Relaxed structures from a DFT study of a Si vacancy near the interface of HfO2/SiO2 on Si0.75Ge0.25(001) strained to Si

They can include metastable forms and reference structures, such as a clean host or a free molecule. Learned potentials proposed many of the starting structures, and made any amorphous part.

A periodic cell (Ge44H8Hf66O260Si199, charge -2), relaxed in HSE06:
577
Lattice="10.8885 10.8885 0 -10.8885 10.8885 0 1.0626 -0.3853 38.1647" pbc="T T T"
O -2.579 8.127 0.126
O -8.057 13.645 0.081
O 2.835 13.644 0.076
O -2.581 19.017 0.131
Si -1.42 9.265 0.216
Si -6.855 14.74 0.243
Si 4.035 14.741 0.238
Si -1.421 20.153 0.218
Si 1.588 1.74 0.343
Si 1.989 7.059 0.307
Si -6.83 9.384 0.294
Si 4.057 9.384 0.292
Si 1.591 12.628 0.34
Si 1.991 17.947 0.307
Si -3.689 6.982 0.411
Si -3.691 17.87 0.416
Si -1.765 3.558 0.501
Si -3.406 12.681 0.517
Si 7.483 12.681 0.509
Si -1.766 14.446 0.509
Si 0.236 8.136 1.515
Si 0.237 19.024 1.515
Ge -5.309 8.177 1.641
Ge 5.576 8.18 1.643
Ge -8.072 10.939 1.558
Ge 2.816 10.938 1.556
Si -5.228 13.657 1.631
Si 5.661 13.655 1.624
Si 3.053 16.384 1.647
Ge -2.593 5.384 1.739
Si 3.049 5.498 1.651
Si -2.392 10.926 1.651
Si 8.494 10.93 1.65
Ge -2.595 16.272 1.746
Ge 0.052 2.754 1.772
Ge 0.056 13.639 1.771
Si -6.608 12.255 2.95
Si 4.282 12.256 2.946
Ge 1.536 4.21 3.012
Si -1.088 6.781 2.964
Si -9.385 9.522 2.982
Si 1.504 9.522 2.982
Ge -3.886 9.605 2.988
Ge 7 9.61 2.988
Ge 1.54 15.096 3.009
Si -1.088 17.671 2.966
Si -3.989 4.092 3.134
Si -6.564 6.796 3.113
Si 4.319 6.8 3.116
Si -3.99 14.981 3.146
Si -1.14 1.291 3.18
Si -1.134 12.175 3.179
Si -2.564 2.718 4.429
Si 0.178 5.508 4.449
Ge -2.496 8.144 4.356
Si -7.99 8.195 4.371
Si 2.894 8.199 4.377
Si -5.293 10.926 4.386
Si 5.591 10.929 4.388
Ge -7.973 13.618 4.365
Si -2.557 13.598 4.428
Ge 2.919 13.614 4.364
Si 0.182 16.391 4.445
Ge -2.498 19.038 4.354
Si -5.249 5.463 4.518
Si 5.63 5.471 4.524
Si -10.65 10.844 4.476
Si 0.244 10.84 4.48
Si 1.566 1.365 5.809
Si -1.181 4.098 5.788
Si 4.241 4.101 5.788
Si -3.861 6.816 5.831
Si 7.024 6.826 5.829
Si 1.547 6.856 5.761
Si -6.623 9.542 5.771
Si -1.164 9.514 5.776
Si 4.264 9.546 5.778
Si 9.723 9.519 5.774
Si -3.93 12.255 5.754
Si 1.571 12.252 5.813
Si 6.952 12.263 5.755
Si -1.175 14.981 5.783
Si 4.247 14.988 5.784
Si 1.552 17.741 5.752
Ge -2.55 10.885 7.134
Ge 8.329 10.893 7.13
Ge -5.29 13.606 7.148
Si 0.186 2.737 7.161
Si -2.494 5.471 7.199
Ge 2.884 5.479 7.162
Si -5.249 8.183 7.162
Ge 0.163 8.153 7.183
Si 5.636 8.192 7.169
Si -7.944 10.928 7.166
Si 2.942 10.926 7.182
Si 0.189 13.618 7.163
Ge 5.586 13.603 7.163
Si -2.501 16.353 7.176
Ge 2.891 16.361 7.155
Ge 0.166 19.037 7.167
Si -1.175 1.367 8.516
Si 1.524 4.1 8.547
Si -6.597 6.816 8.54
Si 4.309 6.802 8.542
Si -3.906 9.528 8.549
Ge -9.341 9.568 8.544
Si -1.182 12.264 8.523
Si 1.523 14.997 8.543
Ge -3.914 4.115 8.561
Si -1.175 6.809 8.625
Si 6.987 9.536 8.557
Ge 1.542 9.572 8.566
Si -6.618 12.254 8.578
Si 4.262 12.255 8.609
Ge -3.906 15.003 8.55
Si -1.181 17.69 8.587
Si 2.943 2.806 9.894
Ge 2.946 8.158 9.949
Si 8.331 8.175 9.927
Si -5.208 10.914 9.914
Si 0.113 10.907 9.92
Si 5.662 10.9 9.947
Si 11.007 10.894 9.905
Si 2.901 13.679 9.919
Si 0.184 16.332 9.935
Si -5.289 5.473 9.952
Si 0.213 5.454 9.965
Si 5.61 5.459 9.952
Ge -7.952 8.169 9.961
Si -2.55 8.207 9.956
Ge -2.554 13.574 9.964
Ge 8.337 13.569 9.964
Si 1.542 1.395 11.1
Si 1.488 12.303 11.17
Si -1.201 4.117 11.271
Si -3.938 6.846 11.28
Si 7.03 6.771 11.264
Si 4.345 9.532 11.294
Si 9.67 9.535 11.331
Si -6.539 9.571 11.267
Si -1.252 15.068 11.261
Si 1.515 17.701 11.327
Si 4.361 4.034 11.367
Si 1.59 6.79 11.367
Si -1.231 9.586 11.379
Si 6.977 12.203 11.419
Si -3.989 12.27 11.395
Si 4.271 15.005 11.362
Ge 0.163 2.663 12.516
Ge -7.948 11.007 12.494
Ge 2.911 10.977 12.499
Ge 0.082 13.607 12.547
Ge -2.584 5.481 12.669
Si 3.053 5.487 12.705
Ge 5.68 8.121 12.693
Ge -5.231 8.212 12.748
Si 0.186 8.189 12.663
Si 2.94 16.436 12.704
Si 0.146 19.063 12.69
Si 8.314 10.815 12.819
Si -2.614 10.944 12.801
Si 5.623 13.609 12.76
Ge -2.759 16.166 12.754
Si -5.057 13.768 12.853
Si -9.285 9.6 13.825
Ge 1.569 4.07 13.86
Si 1.586 9.605 13.89
Ge 1.51 14.998 13.89
Si -1.28 17.694 13.941
Si -1.175 6.858 14.05
Si 9.747 12.215 14.024
Si -6.556 12.276 13.953
Si 4.244 12.2 14.065
Si -1.335 12.43 14.101
Si 6.953 14.997 14.135
Si 4.44 6.744 14.221
Si 4.197 17.826 14.183
Ge 6.995 9.408 14.336
Ge -3.887 9.56 14.345
Si 0.538 0.21 15.24
Si 2.671 2.478 15.169
Si 0.009 5.211 15.179
Si 2.595 13.403 15.205
Si -0.043 16.191 15.187
Si -2.196 2.977 15.28
Si 3.271 8.687 15.31
Si -7.685 8.81 15.325
Si -5.894 10.473 15.34
Si 0.424 11.152 15.285
Si -5.068 5.773 15.423
Si 5.034 10.375 15.352
Si -2.427 14.198 15.425
O -3.73 15.227 15.485
Si 6.372 5.794 15.551
Si 8.084 7.574 15.577
Si -2.666 7.846 15.604
O 1.585 1.375 15.709
O 1.493 12.311 15.718
O -1.095 4.109 15.758
O -1.12 15.107 15.839
O -3.845 6.756 15.876
H 0.751 5.827 16.3
H 0.723 16.837 16.279
O 3.104 3.288 16.521
O 8.165 13.101 16.633
O 3.064 14.166 16.567
O 0.278 10.286 16.691
O -2.753 13.194 16.689
O 0.233 21.194 16.652
O 2.459 8.652 16.787
H 5.268 10.796 16.766
H -5.657 10.891 16.755
O 2.404 19.583 16.8
O 5.135 16.273 16.858
O 5.525 5.685 16.975
O -2.012 8.064 17.113
O -2.19 18.731 17.128
Si 1.266 9.383 17.624
Si 1.194 20.308 17.62
Si 2.645 3.446 18.051
Si 7.891 13.609 18.135
Si 2.608 14.257 18.104
O 6.501 14.436 18.091
O 1.112 4.025 18.195
O -0.836 5.926 18.173
Si -3.023 13.634 18.21
O -0.797 16.796 18.235
Si 5.406 4.78 18.292
Si -1.099 7.514 18.334
O 0.32 8.279 18.344
O -4.406 14.469 18.271
O 1.093 14.858 18.25
Si 5.329 15.531 18.261
Si -1.172 18.362 18.335
O 0.2 19.223 18.307
O -1.626 3.472 18.615
O 3.864 4.367 18.643
O -1.64 14.357 18.716
Si -0.351 4.496 18.771
O -9 10.341 18.774
O 1.958 10.264 18.804
O 2.688 12.788 18.751
O -8.167 12.89 18.771
O 3.847 15.087 18.777
Si -0.351 15.363 18.834
O -3.377 12.356 19.113
O 7.513 12.386 19.106
O -4.95 5.574 19.448
O 5.932 5.667 19.546
Si -8.83 11.707 19.627
Si 2.061 11.631 19.657
O -1.857 7.755 19.788
O -1.9 18.618 19.807
O 0.568 1.342 20.039
O 0.56 12.142 20.045
O -4.212 10.065 20.14
O 6.696 10.074 20.135
O -0.15 4.699 20.358
Si -3.344 11.424 20.407
Si 7.559 11.439 20.394
O -0.123 15.583 20.415
O 9.15 11.146 20.615
O -1.759 11.121 20.651
Si -4.507 5.179 20.952
O 2.915 11.449 21.017
O -7.975 11.476 20.983
Si -4.506 16.08 21.017
Si -0.477 1.046 21.203
O -3.063 4.532 21.243
Si -0.488 11.907 21.22
O -3.064 15.426 21.287
Si -1.685 7.982 21.379
Hf -4.884 8.78 21.445
Hf 6.017 8.784 21.44
Si -1.694 18.861 21.392
O -5.607 15.035 21.622
O 5.28 15.046 21.598
O -4.514 6.646 21.667
O 3.259 5.761 21.841
O 6.372 6.649 21.752
O -0.531 8.936 21.799
O -3.824 12.098 21.79
O 7.082 12.1 21.784
O 3.247 16.646 21.836
O -0.539 19.828 21.789
Hf -1.163 4.466 21.958
Hf -1.166 15.345 21.991
O -0.852 2.412 22.071
O -6.73 8.224 22.05
O 4.176 8.226 22.076
O -0.848 13.287 22.074
O -1.565 6.566 22.226
O -3.036 8.542 22.199
O 7.852 8.549 22.216
O 2.841 3.154 22.325
O 1.574 7.71 22.313
O 2.85 14.035 22.33
O -1.564 17.457 22.258
O 1.564 18.596 22.31
Si 3.885 4.366 22.363
Si 3.887 15.254 22.352
O 0.194 0.285 22.473
Si 3.03 7.188 22.543
O 0.185 11.164 22.498
Si 3.021 18.075 22.534
O -5.461 10.242 22.73
O 5.447 10.236 22.73
Hf -7.769 11.925 22.887
Hf 3.125 11.921 22.916
O 0.39 4.805 23.307
Hf 0.711 9.235 23.294
O 0.389 15.69 23.328
Hf 0.705 20.126 23.283
O -8.282 9.966 23.432
O 2.61 9.958 23.449
Hf -3.31 6.622 23.478
Hf -3.306 17.514 23.518
Hf -4.313 11.731 23.671
Hf 6.586 11.732 23.667
O -6.016 12.801 23.719
O 4.887 12.805 23.72
O 1.594 1.819 23.883
O 1.591 12.709 23.89
O 3.839 4.586 24.019
O -4.418 4.999 23.99
O 3.843 15.481 24.009
O -4.417 15.882 24.009
Hf -0.446 1.544 24.095
O -2.033 4.861 24.108
Hf -0.447 12.429 24.11
O -2.033 15.754 24.139
O 3.352 7.199 24.216
O -5.006 7.597 24.211
O -2.48 12.865 24.171
O 8.411 12.863 24.165
O 3.35 18.095 24.207
Hf 1.84 3.827 24.335
O 5.886 7.595 24.263
Hf -6.44 9.192 24.282
Hf 4.462 9.183 24.284
Hf 1.847 14.716 24.342
O 0.578 7.825 24.823
O 0.585 18.717 24.821
Hf -0.464 6.03 24.883
O -2.162 7.434 24.939
O -0.244 10.607 24.896
O 10.642 10.61 24.883
Hf -0.459 16.923 24.899
O -4.664 10.148 25.048
O -2.148 18.336 24.966
O 6.227 10.154 25.05
Hf 5.041 5.903 25.167
O -7.171 11.2 25.247
O 3.717 11.213 25.241
Hf -3.388 14.486 25.188
Hf 7.504 14.49 25.173
Hf 5.044 16.8 25.151
O 0.115 3.056 25.415
O 0.119 13.943 25.426
O 1.372 5.478 25.617
O 1.379 16.368 25.626
O -4.324 12.559 25.677
O 6.573 12.563 25.678
Hf -6.362 13.062 25.851
Hf 4.538 13.066 25.856
O 2.709 3.002 26.055
O 2.717 13.891 26.058
O -5.308 14.881 26.113
O 5.588 14.89 26.096
Hf 2.157 7.311 26.173
O -7.176 8.765 26.188
O 3.708 8.768 26.187
Hf 2.162 18.201 26.172
O -4.191 6.265 26.492
O 6.705 6.253 26.505
O 3.75 6.018 26.679
O -2.278 9.76 26.678
O 8.615 9.764 26.688
O 3.758 16.906 26.671
O -1.102 5.994 26.762
O -1.094 16.88 26.779
Hf -2.586 7.572 26.937
Hf -0.358 10.419 26.949
Hf 10.535 10.426 26.942
Hf -4.059 10.64 26.906
Hf 6.833 10.642 26.908
O 1.462 0.766 27.018
Hf 8.304 7.573 26.956
O 1.284 9.114 27.036
O 1.46 11.653 27.021
O 1.283 20.003 27.036
O -2.901 3.749 27.07
Hf -7.863 10.462 27.076
Hf 3.025 10.464 27.072
O -2.903 14.631 27.084
O -0.955 1.451 27.205
O -0.958 12.334 27.207
Hf 0.939 2.704 27.317
Hf 0.939 13.59 27.322
O -6.199 11.794 27.513
O 4.697 11.787 27.51
O -4.387 8.825 27.721
O 6.505 8.824 27.723
Hf -4.378 4.911 28.055
Hf -4.376 15.797 28.071
O 1.941 6.894 28.23
O -0.912 7.929 28.178
O 1.949 17.786 28.23
O -0.916 18.813 28.195
O -3.629 12.021 28.339
O 7.262 12.025 28.338
O -0.5 3.909 28.357
O -0.501 14.789 28.366
O 2.241 3.778 28.481
Hf -2.013 13.374 28.545
Hf 8.875 13.382 28.539
O 2.24 14.667 28.482
O 4.908 14.57 28.635
Hf 3.381 5.461 28.66
O -2.862 6.167 28.703
O -5.984 14.576 28.657
Hf 3.381 16.349 28.655
O -2.861 17.049 28.72
Hf -0.93 5.852 28.902
Hf -0.929 16.733 28.914
O -5.67 6.394 29.007
O 5.216 6.398 29.011
O -8.115 9.708 29.042
O 2.775 9.709 29.039
O -0.266 10.32 29.03
O 10.626 10.322 29.023
Hf 0.833 8.502 29.138
Hf 0.831 19.389 29.139
Hf -5.296 12.763 29.362
Hf 5.594 12.765 29.358
O 0.92 1.861 29.517
Hf -5.122 8.331 29.549
O 0.92 12.747 29.521
Hf 5.764 8.334 29.551
O -3.59 14.338 29.575
O 7.298 14.346 29.567
O -5.483 10.483 29.813
O 5.406 10.485 29.813
O -7.161 12.39 30.058
O 3.728 12.393 30.054
O 0.174 6.928 30.269
O 0.184 17.81 30.273
Hf 2.354 2.963 30.362
O -1.621 12.746 30.433
O 9.267 12.75 30.425
Hf 2.354 13.852 30.363
O 2.884 5.099 30.539
O -3.51 8.211 30.531
O 7.376 8.211 30.531
O 2.893 15.984 30.537
Hf -7.276 10.362 30.688
Hf 3.611 10.364 30.687
Hf 0.003 11.362 30.745
Hf 10.891 11.363 30.739
O -1.346 4.637 30.91
O -1.346 15.524 30.916
O 0.898 9.347 31.046
O 0.891 20.235 31.045
O -6.472 8.478 31.058
O 4.413 8.48 31.059
O -5.036 13.371 31.407
O 5.851 13.378 31.401
Hf -2.961 14.115 31.565
Hf 7.927 14.119 31.558
O 1.943 0.832 31.757
O 1.06 3.671 31.824
O 1.946 11.722 31.757
O 1.061 14.563 31.825
Si -0.308 4.481 32.127
Si -3.175 8.396 32.098
Si 7.713 8.396 32.097
Si -0.308 15.37 32.132
O 3.509 3.377 32.219
O -3.819 4.913 32.236
O 3.507 14.264 32.22
O -3.819 15.799 32.241
Hf 0.272 7.853 32.306
O -1.718 18.718 32.348
Hf 0.272 18.741 32.307
O 2.396 7.202 32.419
O -1.718 7.83 32.35
O -1.009 10.973 32.439
O 9.877 10.977 32.432
O 2.397 18.091 32.418
O -3.419 9.938 32.483
O 7.468 9.938 32.481
Hf 2.514 5.175 32.622
Hf 2.515 16.064 32.62
Si -6.062 13.475 32.674
Si 4.828 13.477 32.671
O 0.352 5.797 32.771
O -3.075 12.578 32.791
O 7.81 12.58 32.782
O 0.352 16.686 32.776
O -4.382 7.578 32.909
O 6.508 7.577 32.91
O -7.68 9.828 32.859
O 3.21 9.829 32.861
O -6.643 11.993 33.029
O 4.25 11.993 33.026
O 4.731 5.943 33.1
Hf -6.834 7.941 33.126
Hf 4.053 7.942 33.127
Si -2.476 11.122 33.092
Si 8.41 11.125 33.085
Si -8.152 11.35 33.149
Si 2.741 11.352 33.15
O 4.731 16.831 33.098
O -1.122 3.573 33.231
Si -4.51 5.929 33.248
O -1.121 14.46 33.236
Si 6.378 5.929 33.25
O -5.466 14.185 34.012
O 5.425 14.187 34.008
O 0.288 8.707 34.092
O 0.287 19.596 34.093
O 1.911 0.772 34.46
O 1.913 11.663 34.458
O 2.442 5.191 34.577
O 2.445 16.081 34.576
O -3.703 5.831 34.657
O -2.628 10.941 34.711
O 8.261 10.944 34.704
O -3.704 16.72 34.66
Si -0.911 3.417 34.895
Si -0.911 14.305 34.9
O 3.416 7.596 34.975
O 3.418 18.485 34.974
O 0.616 2.868 35.226
O 0.617 13.758 35.229
O -1.265 4.894 35.427
O -1.631 7.447 35.395
O -2.1 13.369 35.419
O 8.787 13.372 35.414
O -1.267 15.781 35.432
O -1.631 18.334 35.398
O 3.479 2.514 35.48
Si -0.139 8.125 35.529
O 3.48 13.404 35.477
Si -5.785 13.661 35.542
Si 5.104 13.663 35.539
Si -0.139 19.012 35.53
Si 1.948 1.938 35.598
Si -2.407 6.046 35.625
Si 2.438 6.437 35.605
Si 1.95 12.828 35.597
Si -2.408 16.934 35.63
Si 2.44 17.326 35.604
Si -3.089 12.111 35.726
Si 7.8 12.112 35.721
O -4.699 12.436 35.656
O 6.189 12.437 35.653
O 0.931 6.966 35.864
O 0.933 17.854 35.864
O -0.08 9.189 36.779
O -5.456 14.648 36.794
O 5.435 14.65 36.79
O -0.081 20.076 36.781
O 1.859 1.24 37.048
O 1.862 12.127 37.046
O 2.831 5.865 37.071
O -3.03 5.979 37.115
O 2.833 16.754 37.07
O -3.031 16.868 37.12
H -5.123 9.572 37.247
H 5.764 9.571 37.244
O -2.784 11.654 37.228
O 8.107 11.653 37.222
H -0.222 3.597 37.338
H -0.227 14.486 37.344
O -6.88 7.903 37.977
O 4.007 7.903 37.977
